Relaxed structures: Cmcm ZrSi2(010) on Fm-3m Li3Sb(100)

8 cells of ZrSi2(010) on 5 of Li3Sb(100), with [10-1] along [01-3]; the film is strained by −0.4% and −0.9% in the plane and +0.7% along its normal. The learned potential PET-MAD placed the film on the substrate, for up to three pairs of terminations. DFT then relaxed up to 6 Å on each side of the interface, with the rest of the substrate held and the rest of the film rigid, and the same atoms of each slab alone.

The strained slab of Cmcm ZrSi2(010) alone (64 Si and 32 Zr atoms), relaxed in r2SCAN+rVV10:
96
Lattice="4.6144 9.2287 0 -9.2287 4.6144 0 0 0 25.6" pbc="T T F"
Si -2.991 3.081 6.537
Si 0.732 4.321 6.537
Si -7.604 5.388 6.537
Si 1.798 6.454 6.549
Si -3.884 6.628 6.537
Si -0.687 7.694 6.536
Si 3.043 8.938 6.536
Si -5.299 10.001 6.536
Si 0.558 10.178 6.549
Si -1.574 11.246 6.537
Si -4.056 12.484 6.55
Si -0.508 1.843 6.551
Si -5.124 4.152 6.552
Si -1.751 5.559 6.551
Si -6.364 7.865 6.552
Si -2.817 8.762 6.55
Zr -1.13 3.701 8.599
Zr -5.744 6.008 8.602
Zr 1.178 8.316 8.594
Zr -3.437 10.623 8.597
Zr 0.024 0.241 8.846
Zr -4.59 2.548 8.846
Zr 2.331 4.854 8.846
Zr -2.283 7.162 8.846
Si -2.283 1.394 9.443
Si 1.177 2.548 9.444
Si -6.898 3.701 9.444
Si -3.437 4.855 9.444
Si 0.024 6.009 9.443
Si 3.485 7.162 9.443
Si -4.59 8.316 9.444
Si -1.129 9.469 9.443
Si -2.859 3.125 11.033
Si 0.601 4.278 11.033
Si -7.474 5.432 11.033
Si -4.013 6.585 11.033
Si -0.552 7.739 11.033
Si 2.908 8.892 11.033
Si -5.167 10.046 11.033
Si -1.706 11.2 11.033
Zr -0.553 1.971 11.846
Zr -5.167 4.278 11.846
Zr -1.707 5.432 11.846
Zr 1.754 6.585 11.846
Zr -6.321 7.739 11.846
Zr -2.86 8.892 11.846
Zr 0.601 10.046 11.846
Zr -4.014 12.353 11.846
Si 0.022 0.239 13.99
Si -2.283 1.393 13.993
Si -4.593 2.546 13.99
Si 1.177 2.546 13.993
Si -6.898 3.7 13.993
Si -1.132 3.7 13.99
Si -3.437 4.854 13.993
Si 2.329 4.853 13.99
Si -5.746 6.007 13.99
Si 0.024 6.007 13.993
Si -2.285 7.161 13.99
Si 3.485 7.161 13.993
Si -4.59 8.314 13.993
Si 1.175 8.314 13.99
Si -1.13 9.468 13.993
Si -3.439 10.621 13.99
Zr -2.861 3.125 16.11
Zr 0.599 4.279 16.11
Zr -7.476 5.432 16.11
Zr -4.015 6.586 16.11
Zr -0.554 7.74 16.11
Zr 2.907 8.893 16.11
Zr -5.168 10.047 16.11
Zr -1.708 11.2 16.11
Si -0.553 1.971 17.026
Si -5.168 4.278 17.026
Si -1.707 5.432 17.026
Si 1.754 6.585 17.026
Si -6.321 7.739 17.026
Si -2.861 8.893 17.026
Si 0.6 10.046 17.026
Si -4.014 12.353 17.026
Si 0.019 0.243 18.716
Si -4.595 2.55 18.716
Si -1.134 3.703 18.716
Si 2.326 4.857 18.716
Si -5.749 6.011 18.716
Si -2.288 7.164 18.716
Si 1.173 8.318 18.716
Si -3.442 10.625 18.716
Zr -2.288 1.396 19.064
Zr 1.172 2.55 19.064
Zr -6.903 3.703 19.064
Zr -3.442 4.857 19.064
Zr 0.019 6.011 19.064
Zr 3.479 7.164 19.064
Zr -4.596 8.318 19.064
Zr -1.135 9.471 19.064
